Relaxed structures: amorphous Tm0.7Si0.3O1.65 on GaN

The learned potential PET-MAD made the insulator by melting and quenching. DFT then relaxed each cell, the stacks only partly.

A cell of the glass alone (66 O, 12 Si and 28 Tm atoms), relaxed in r2SCAN:
106
Lattice="11.2374 0.3064 0.1957 0.3064 11.6535 -0.0978 0.1957 -0.0978 11.2304" pbc="T T T"
Tm 8.001 7.282 0.448
Si 9.807 10.076 0.549
O 6.463 8.909 0.611
O 11.21 1.832 0.705
O 4.892 4.418 0.73
Tm 6.432 11.27 0.67
O 1.033 5.877 0.861
Tm 2.526 7.45 1.021
O 3.729 9.508 1.041
O 1.877 11.388 0.962
O 9.723 8.603 1.194
O 9.553 5.95 1.315
O 10.574 11.09 1.522
Si 0.093 0.349 1.568
Tm 3.565 2.647 1.583
Tm 11.336 4.057 1.643
O 4.035 0.428 1.73
Si 3.236 10.874 1.742
O 6.94 6.585 2.219
O 1.71 2.749 2.456
Tm 5.15 5.408 2.595
O 1.424 8.126 2.73
O 9.657 3.305 2.783
Tm 8.263 4.844 2.765
Tm 10.937 7.185 2.764
O 4.2 7.282 2.838
Tm 6.104 8.574 2.802
O 7.03 10.642 2.779
O 0.418 5.065 3.34
O 2.767 10.656 3.32
O 11.299 0.901 3.35
O 3.793 4.035 3.474
O 6.472 4.041 3.614
Tm 3.044 8.466 4.125
Si 7.214 11.527 4.129
O 5.664 0.964 4.244
Tm 1.773 3.779 4.272
O 4.949 9.603 4.33
O 8.367 0.547 4.359
Tm 9.849 2.07 4.453
O 8.871 5.758 4.542
Tm 0.802 10.69 4.522
O 9.941 8.127 4.592
O 7.216 7.975 4.729
Tm 5.126 2.927 4.86
Tm 4.14 11.586 4.924
Si 8.628 7.277 5.083
O 3.091 1.988 5.205
O 1.322 8.892 5.548
O 11.24 3.281 5.616
O 7.176 10.788 5.612
O 2.253 11.329 5.969
O 10.644 0.633 6.053
O 3.878 8.235 6.15
Tm 6 9.047 6.282
Tm 9.774 4.728 6.448
O 8.504 2.448 6.485
O 0.314 5.81 6.581
Tm 8.953 11.778 6.557
Tm 1.305 1.683 6.698
O 8.879 7.069 6.707
Tm 10.875 8.262 6.686
O 5.836 2.459 6.84
O 2.035 3.756 7.026
O 2.979 6.052 6.97
O 4.717 10.774 6.972
O 7.542 4.691 7.139
O 5.642 6.777 7.191
Si 7.251 3.119 7.333
Tm 2.627 9.672 7.303
O 9.608 9.893 7.296
Si 1.604 5.282 7.391
Si 4.098 7.138 7.366
O 0.892 8.443 8.174
O 9.985 4.198 8.432
Tm 7.459 6.5 8.361
Tm 5.12 0.534 8.46
O 3.183 1.411 8.56
O 3.799 8.119 8.625
O 6.808 8.714 8.578
O 7.705 0.253 8.728
O 0.566 1.996 8.826
O 7.152 2.755 8.929
O 1.495 5.305 9.002
Tm 2.953 3.54 9.143
Tm 8.661 9.621 9.148
O 4.651 4.695 9.359
O 2.002 10.398 9.353
Si 10.498 3.181 9.561
Si 1.01 9.126 9.631
O 9.18 7.438 9.704
Si 7.862 1.562 9.785
O 9.405 2.017 9.956
O 5.403 10.917 10.078
Tm 1.752 0.825 10.238
Tm 5.184 8.782 10.22
O 10.771 9.99 10.287
O 6.8 5.914 10.392
Tm 11.225 6.338 10.601
Si 5.259 5.369 10.678
O 1.395 8.015 10.706
O 10.95 4.15 10.772
O 2.764 2.563 11
O 6.999 1.32 11.107
O 4.484 6.741 11.128
O 8.594 10.501 11.207

A cell of the glass alone (66 O, 12 Si and 28 Tm atoms), relaxed in r2SCAN:
106
Lattice="11.4065 -0.156 -0.1447 -0.156 11.4479 -0.2842 -0.1447 -0.2842 11.2681" pbc="T T T"
O 8.862 5.089 -0.086
O 7.155 0.313 0.131
O 8.37 9.134 0.182
O 1.913 3.552 0.377
Si 11.083 6.879 0.371
O 5.196 2.357 0.477
O 0.253 5.532 0.501
Tm 6.349 4.358 0.645
O 4.735 5.75 0.791
O 0.489 8.385 0.791
O 10.314 11.037 0.835
Tm 3.149 1.762 0.939
Si 4.419 10.216 0.934
Tm 11.314 3.374 1.251
O 3.701 8.788 1.285
O 7.403 6.293 1.445
O 5.994 9.86 1.35
Tm 2.708 5.291 1.497
Si 8.892 5.638 1.466
Tm 5.612 7.603 1.508
Tm 8.098 10.619 1.539
O 9.93 6.878 1.555
O 3.803 -0.018 1.904
O 0.892 1.578 2.189
O 9.348 4.416 2.395
Si -0.021 0.236 2.535
Tm 1.868 8.713 2.467
O 6.165 4.064 2.675
O 3.613 3.088 2.929
O 2.17 6.71 2.897
O 0.682 10.522 2.931
O 0.862 4.315 3.143
O 10.179 0.67 3.404
O 8.726 9.88 3.547
O 5.21 7.677 3.58
Si 5.064 3.553 3.695
Tm 1.827 2.646 4.083
O 3.023 9.126 4.395
O 5.207 10.418 4.351
O 5.607 2.238 4.498
O 0.363 8.173 4.495
Si 4.62 8.879 4.539
Si 9.533 -0.249 4.627
Tm 9.142 4.789 4.575
O 4.586 4.796 4.666
Tm 1.19 6.106 4.686
O 8.298 6.809 4.664
Tm 9.737 8.343 4.956
O 2.19 0.723 5.093
Tm 6.227 6.324 5.185
O 8.255 0.446 5.317
O 7.268 4.414 5.311
Tm 1.233 10.13 5.27
O 10.561 10.596 5.253
Tm 4.276 0.821 5.397
O 9.564 2.928 5.678
O 1.658 4.031 5.721
O 10.749 5.504 5.868
O 5.427 8.416 5.9
Tm 6.695 10.277 5.904
Tm 7.424 2.426 5.957
O 2.629 6.626 6.315
O 8.449 9.443 6.444
Tm 3.625 4.61 6.627
O 3.855 2.518 6.67
O 6.051 0.784 6.828
Tm -0.098 3.519 6.86
O 10.393 8.299 7.222
O 1.774 9.081 7.212
O 5.646 5.469 7.29
Si 2.166 7.526 7.608
Si 9.259 9.313 7.825
O 3.829 -0.032 7.902
Tm 10.334 6.295 7.889
O 7.381 3.312 7.992
O 6.104 10.301 8.12
Si 5.413 0.197 8.203
O 0.935 2.098 8.24
Si 6.803 4.826 8.239
O 8.182 5.732 8.369
O 1.05 6.557 8.357
Tm 3.043 2.088 8.571
O 10.694 4.242 8.571
O 9.837 10.598 8.649
O 3.335 7.811 8.73
O 3.153 4.288 8.808
O 8.345 8.542 8.949
Tm 2.657 9.999 9.144
O 5.524 1.237 9.424
Tm 8.995 3.342 9.666
Tm 0.21 0.772 9.777
Tm 1.245 4.688 9.842
O 6.217 4.962 9.777
Tm 4.22 6.155 9.876
O 0.747 10.174 9.964
Tm 6.471 9.532 10.109
O 2.427 0.818 10.241
O 10.2 6.943 10.196
Tm 7.895 6.789 10.306
O 5.868 7.538 10.54
O 10.462 2.147 10.631
Tm 10.374 9.204 10.56
O 4.339 10.101 10.559
O 7.387 2.511 10.846
Si 6.264 1.373 10.903
O 2.402 6.014 10.899

A cell of the glass alone (66 O, 12 Si and 28 Tm atoms), relaxed in r2SCAN:
106
Lattice="11.7654 0.0167 -0.0711 0.0167 11.1599 0.2865 -0.0711 0.2865 11.1343" pbc="T T T"
Tm 5.826 3.198 0.058
O 8.116 9.99 0.365
O 6.798 1.266 0.627
O 10.615 4.903 0.617
Tm 2.84 5.672 0.81
Si 6.047 6.734 0.789
O 11.136 10.388 0.849
O 6.446 5.188 0.95
Tm 2.519 2.488 1.06
Si 0.88 10.984 1.099
O 0.771 1.32 1.418
Tm 5.372 10.964 1.623
O 10.236 7.957 1.7
Tm 0.669 7.99 1.939
Si 11.242 4.948 2.067
O 3.831 1.135 2.172
O 0.9 5.736 2.217
O 1.622 10.031 2.169
Tm 9.293 10.041 2.192
O 5.649 7.309 2.329
O 5.952 2.982 2.439
O 3.02 3.998 2.469
O 2.974 7.042 2.661
O 4.259 9.451 2.744
O 11.307 3.53 2.845
O 7.974 6.677 2.846
O 7.145 10.402 2.83
Tm 7.664 1.661 2.853
Si 9.479 7.229 2.944
O 9.581 0.658 3.081
Tm 6.759 4.878 3.123
Si 4.264 7.885 3.118
O 10.348 5.842 3.214
Tm 11.618 1.432 3.363
O 8.328 3.567 3.712
Tm 4.316 2.716 3.805
Tm 6.931 8.502 3.93
O 9.151 8.571 3.863
O 0.363 8.099 3.954
Tm 2.933 10.904 3.961
Tm 2.277 5.293 4.112
O 4.964 4.946 4.307
O 1.756 1.4 4.372
O 4.697 0.503 4.711
Tm 10.135 4.156 4.724
O 4.729 7.802 4.661
O 7.346 1.119 4.927
O 11.341 10.478 5.011
O 10.893 2.173 5.248
Si 0.437 9.084 5.22
O 2.878 3.521 5.449
O 0.519 4.626 5.356
O 2.034 9.536 5.391
Tm 9.504 0.373 5.524
O 6.491 9.858 5.535
Si 6.08 0.259 5.554
O 7.203 7.124 5.688
O 5.229 2.682 5.945
O 2.764 6.426 5.954
O 9.598 5.724 6.147
Tm 5.112 6.068 6.128
Tm 0.986 2.617 6.327
O 0.122 8.103 6.513
Si 3.893 3.181 6.666
Si 8.128 6.132 6.657
O 7.08 4.907 6.839
Tm 3.121 8.444 6.895
O 8.926 1.983 7.018
Tm 0.9 5.988 6.96
O 9.169 9.825 7.077
O 6.227 0.43 7.187
Tm 6.945 2.771 7.21
Tm 7.158 8.914 7.274
O 3.049 2.147 7.65
O 4.251 4.489 7.554
O 5.135 7.905 7.609
O 8.329 7.127 7.936
Tm 10.235 8.166 7.885
O 11.318 1.219 7.972
O 1.06 4.15 8.088
Si 9.891 1.966 8.336
O 2.222 7.224 8.512
O 3.341 9.836 8.529
O 11.585 6.608 8.921
O 10.018 3.414 8.975
O 0.284 9.078 9.099
Tm 3.191 0.524 9.252
O 6.473 2.663 9.254
Tm 2.944 3.954 9.253
O 6.954 9.505 9.343
O 9.187 0.895 9.379
Si 1.005 7.684 9.488
Tm 4.835 8.829 9.595
Tm 7.024 0.643 9.784
Tm 10.958 10.728 9.8
Tm 11.386 4.673 9.882
O 9.506 8.892 9.855
O 3.623 2.255 10.476
Si 8.038 9.017 10.497
O 4.932 10.807 10.642
O 1.377 11.338 10.707
O 4.093 4.767 10.822
O 1.519 4.344 10.914
O 1.417 7.548 11.047
O 4.584 7.378 11.164
O 7.216 7.793 11.209

A cell of the glass alone (66 O, 12 Si and 28 Tm atoms), relaxed in r2SCAN:
106
Lattice="11.2901 0.0744 0.1118 0.0744 11.3749 0.2113 0.1118 0.2113 11.4698" pbc="T T T"
O 3.407 6.449 0.188
O 1.978 0.837 0.389
O 7.652 9.791 0.362
O 6.335 4.698 0.489
O 5.278 8.749 0.486
O 7.438 1.978 0.679
O 10.483 6.749 0.981
Tm 1.704 2.891 1.242
O 0.527 4.643 1.225
Tm 9.174 8.334 1.248
O 10.888 2.043 1.298
O 2.054 9.441 1.452
Tm 8.285 11.422 1.596
Si 3.36 6.137 1.805
O 10.16 10.219 1.788
O 3.662 4.507 1.903
Tm 7.004 3.826 2.291
O 7.503 7.712 2.395
O 1.966 6.508 2.539
Tm 2.681 11.252 2.475
O 9.042 3.353 2.61
O 4.252 7.271 2.559
Si 10.144 2.178 2.731
Tm 5.806 8.835 2.684
O 2.574 1.961 3.022
O 9.269 0.844 3.141
Tm 11.212 6.44 3.144
O 6.944 10.71 3.106
O 5.883 2.416 3.425
O 9.944 8.151 3.375
Tm 2.554 8.294 3.637
O 4.028 9.946 3.632
Tm 4.085 3.391 3.902
Tm 10.347 10.19 3.92
O 1.076 10.895 3.877
O 11.067 2.609 3.997
O 7.487 4.985 3.974
Tm 8.143 6.951 4.282
Tm 7.046 0.87 4.472
O 10.016 5.748 4.616
O 4.45 5.309 4.687
Tm 9.161 3.896 4.813
O 5.983 7.744 4.766
Tm 1.334 1.302 4.895
O 0.93 7.512 4.886
Si 4.828 6.693 5.366
O 3.611 7.792 5.458
O 8.856 10.569 5.514
O 8.099 2.25 5.636
O 3.252 2.37 5.629
O 5.315 0.5 5.841
Tm 4.787 9.647 5.786
O 2.89 11.243 6.242
Si 3.875 1.087 6.381
O 8.231 6.88 6.469
Si 1.01 7.188 6.478
O 0.264 1.177 6.699
O 6.79 9.576 6.841
O 5.385 6.395 6.926
Si 8.278 10.294 6.981
O 9.266 4.459 7.068
O 1.909 5.998 7.071
O 10.801 6.794 7.195
Si 9.358 6.056 7.301
O 1.123 8.567 7.393
O 6.262 3.844 7.523
O 7.882 0.264 7.677
Tm 8.074 2.652 7.673
O 4.273 9.498 7.824
O 3.991 1.211 7.991
Si 5.459 5.122 8.011
O 9.095 9.335 8.038
Tm 7.103 7.738 8.062
Si 0.303 1.641 8.226
Tm 2.317 10.167 8.288
O 1.412 2.803 8.538
O 10.115 2.21 8.845
Tm 1.929 4.819 8.822
O 4.056 4.809 8.78
O 8.966 6.544 8.84
Tm 5.498 10.979 8.794
O 0.941 0.418 9.179
O 6.23 5.972 9.212
Tm 11.047 8.045 9.221
O 6.696 9.323 9.624
Tm 8.68 10.702 9.843
O 7.708 3.245 9.91
O 6.803 0.758 10.013
Tm 2.98 1.63 9.968
O 0.574 6.065 10.111
O 1.508 9.095 10.05
O 3.767 10.79 10.135
Tm 7.886 5.535 10.535
Si 6.675 2.209 10.726
O 10.182 9.329 10.652
O 5.106 2.589 10.785
O 2.61 3.678 10.803
Tm 9.652 2.629 10.927
O 9.678 0.545 10.984
Tm 4.531 4.746 11.007
O 9.853 4.77 11.151
O 7.709 7.548 11.175
Si 6.783 8.857 11.188
Tm 3.262 8.916 11.29
Tm 0.375 10.68 11.411
Si 11.131 5.677 11.629

A cell of the glass alone (66 O, 12 Si and 28 Tm atoms), relaxed in r2SCAN:
106
Lattice="11.2031 0.3246 -0.2244 0.3246 11.1243 -0.2802 -0.2244 -0.2802 11.3806" pbc="T T T"
O 10.414 10.309 -0.075
Tm 2.85 1.952 -0.002
O 7.732 9.554 -0.007
O 0.839 0.662 0.085
O 10.518 6.031 0.129
O 3.909 10.961 0.087
Tm 9.988 1.866 0.212
O 6.71 3.874 0.212
O 7.941 1.25 0.272
O 5.455 6.49 0.557
Tm 7.196 7.763 1.057
O 9.495 3.531 1.393
Si 10.555 6.781 1.549
O 9.535 8.038 1.468
Tm 8.526 10.82 1.541
Tm 6.098 2.403 1.641
Tm 0.809 10.576 1.66
O 6.044 0.264 1.756
O 3.794 2.674 1.968
O 0.974 6.738 1.973
Tm 4.577 10.307 2.112
O 3.087 8.238 2.176
O 10.108 0.964 2.315
Tm 4.656 6.672 2.645
O 5.811 8.577 2.593
O 2.23 0.102 2.825
O 10.098 5.897 2.821
O 7.307 6.438 2.84
Si 1.731 7.867 2.957
O 0.538 8.95 3.125
O 3.176 5.088 3.21
Si 3.918 3.648 3.262
O 5.556 3.896 3.322
Tm 9.856 2.872 3.367
Si 8.653 5.956 3.623
O 8.325 9.845 3.565
O 7.963 1.898 4.025
O 4.429 0.283 4.223
O 8.483 4.469 4.152
Tm 10.089 8.867 4.38
O 0.679 2.66 4.504
O 2.091 7.431 4.48
Tm 2.245 1.105 4.619
O 3.424 2.979 4.668
O 8.851 7.144 4.696
O 4.705 7.299 4.708
Tm 6.879 8.236 4.652
Tm 6.762 3.486 5.08
O 10.429 11.009 5.102
Tm 7.979 0.244 5.393
Tm 1.765 4.34 5.384
Si 3.343 7.426 5.589
Si 5.019 0.284 5.694
O 1.797 10.741 5.727
O 6.073 10.018 5.786
O 6.093 1.509 5.997
O 10.951 5.418 6.011
O 8.551 9.299 6.132
Si 0.394 10.212 6.34
O 2.886 6.096 6.408
O 0.233 8.561 6.395
O 6.66 7.253 6.621
O 3.79 0.677 6.672
O 8.25 4.092 6.671
O 3.559 8.621 6.691
O 5.56 4.253 6.827
Si 9.806 4.68 6.917
O 2.564 3.498 7.276
O 10.411 3.273 7.46
Tm 4.561 2.514 7.606
Tm 5.58 8.662 7.637
Si 8.587 9.899 7.638
O 8.471 0.384 7.667
Tm 11.095 7.194 7.689
Tm 2.815 10.689 7.719
Tm 6.965 5.586 7.9
O 0.553 10.738 7.884
O 9.378 5.887 7.985
Tm 8.376 2.456 8.323
Tm 3.358 5.294 8.341
O 9.753 9.131 8.488
O 7.257 9.712 8.558
Tm 1.056 2.949 8.812
O 1.163 5.25 8.758
O 5.2 6.699 9.032
O 6.268 1.748 9.065
O 4.674 10.187 9.055
O 2.487 1.357 9.164
O 7.155 3.976 9.328
O 4.541 3.767 9.422
O 2.373 9.291 9.529
Tm 0.316 9.75 9.816
O 9.554 2.883 9.966
O 0.169 7.46 10.027
Si 5.834 3.026 10.161
Si 3.745 9.627 10.279
O 3.102 6.21 10.382
Tm 9.237 8.14 10.498
Tm 6.167 -0.062 10.587
Si 4.582 6.782 10.58
O 7.811 6.534 10.668
O 1.483 3.447 10.84
Tm 1.124 5.58 10.879
O 4.565 8.387 10.94
O 4.92 1.793 11.077
Tm 8.451 4.456 11.075

A cell of the glass alone (66 O, 12 Si and 28 Tm atoms), relaxed in r2SCAN:
106
Lattice="11.2103 -0.0022 0.0582 -0.0022 11.5685 0.0079 0.0582 0.0079 11.3466" pbc="T T T"
O 0.654 1.914 0.009
O 0.282 4.654 0.282
O 2.803 11.371 0.537
Tm 4.901 3.426 0.601
O 1.296 9.188 0.746
O 4.107 5.34 0.894
Tm 3.57 9.245 0.894
O 6 7.333 1.098
O 8.694 2.051 1.306
O 6.751 3.752 1.623
O 9.758 6.356 1.589
Tm 1.935 1.487 1.657
Tm 7.679 5.903 1.82
Si 4.793 6.423 1.838
Tm 9.412 11.153 1.825
O 7.586 10.186 1.857
O 4.989 10.402 1.88
Si 0.79 9.847 2.195
O 0.525 11.451 2.221
O 3.935 2.348 2.339
Tm 10.998 4.6 2.333
Si 7.92 3.012 2.398
O 3.761 7.567 2.373
O 10.483 9.299 2.408
O 8.926 4.149 2.913
O 1.04 2.919 3.024
O 5.71 5.752 3.003
Tm 6.304 8.959 3.121
O 1.975 9.367 3.154
Tm 4.81 0.477 3.328
O 7.885 7.533 3.332
O 0.518 6.167 3.409
Tm 9.985 7.528 3.486
O 7.397 2.06 3.633
O 9.517 0.541 3.706
O 2.811 0.584 3.991
Tm 2.237 7.149 4.1
Tm 2.914 3.324 4.216
Tm 0.186 1.513 4.525
O 3.336 5.352 4.478
O 5.76 10.505 4.542
Si 8.507 1.364 4.655
O 0.249 8.368 4.996
Tm 5.474 5.488 5.067
O 4.885 3.014 5.236
O 5.099 7.566 5.175
Tm 2.119 10.419 5.212
O 9.553 2.316 5.494
O 7.742 0.55 5.778
O 1.425 2.875 5.807
O 2.807 8.468 5.831
O 0.716 0.16 5.966
O 9.504 6.942 6.001
Si 11.008 7.54 6.364
Si 4.234 8.04 6.436
O 7.058 6.089 6.461
O 0.753 6.226 6.569
Tm 6.605 10.432 6.553
Si 5.034 3.061 6.842
O 3.194 11.042 6.947
Si 8.151 7.136 6.994
O 7.979 8.802 6.986
O 4.624 4.638 7.145
Tm 2.055 1.288 7.276
Tm 11.085 4.094 7.253
O 6.539 2.881 7.436
O 5.053 9.078 7.364
Tm 8.532 1.671 7.575
O 3.65 6.943 7.57
O 4.086 2.102 7.717
O 9.133 3.812 7.808
O 11.017 8.351 7.764
O 6.891 0.11 8.266
O 9.78 0.094 8.261
Si 4.258 5.634 8.404
O 0.626 2.47 8.527
Tm 1.442 6.842 8.572
O 8.403 6.787 8.581
Tm 9.35 9.64 8.725
Tm 3.724 10.045 8.745
Tm 7.422 4.599 8.914
O 0.226 5.159 9.031
O 5.619 6.112 9.07
Tm 5.777 1.665 9.223
O 2.947 5.199 9.232
O 2.064 0.269 9.357
O 2.212 8.82 9.678
O 8.281 2.417 9.823
O 4.527 0.078 9.946
Tm 11.06 0.732 9.867
O 5.789 3.612 10.015
Tm 1.462 3.666 10.177
O 7.852 9.247 10.213
O 11.018 10.132 10.213
O 0.17 7.549 10.343
Tm 6.686 7.488 10.271
Si 3.12 0.666 10.531
Si 0.837 8.986 10.543
O 4.997 9.09 10.59
Tm 10.12 5.93 10.766
O 3.299 2.251 10.879
O 7.934 5.731 10.939
O 9.085 0.224 11.084
Si 8.166 1.563 11.173
Tm 6.536 10.522 11.349
O 6.589 1.167 11.371
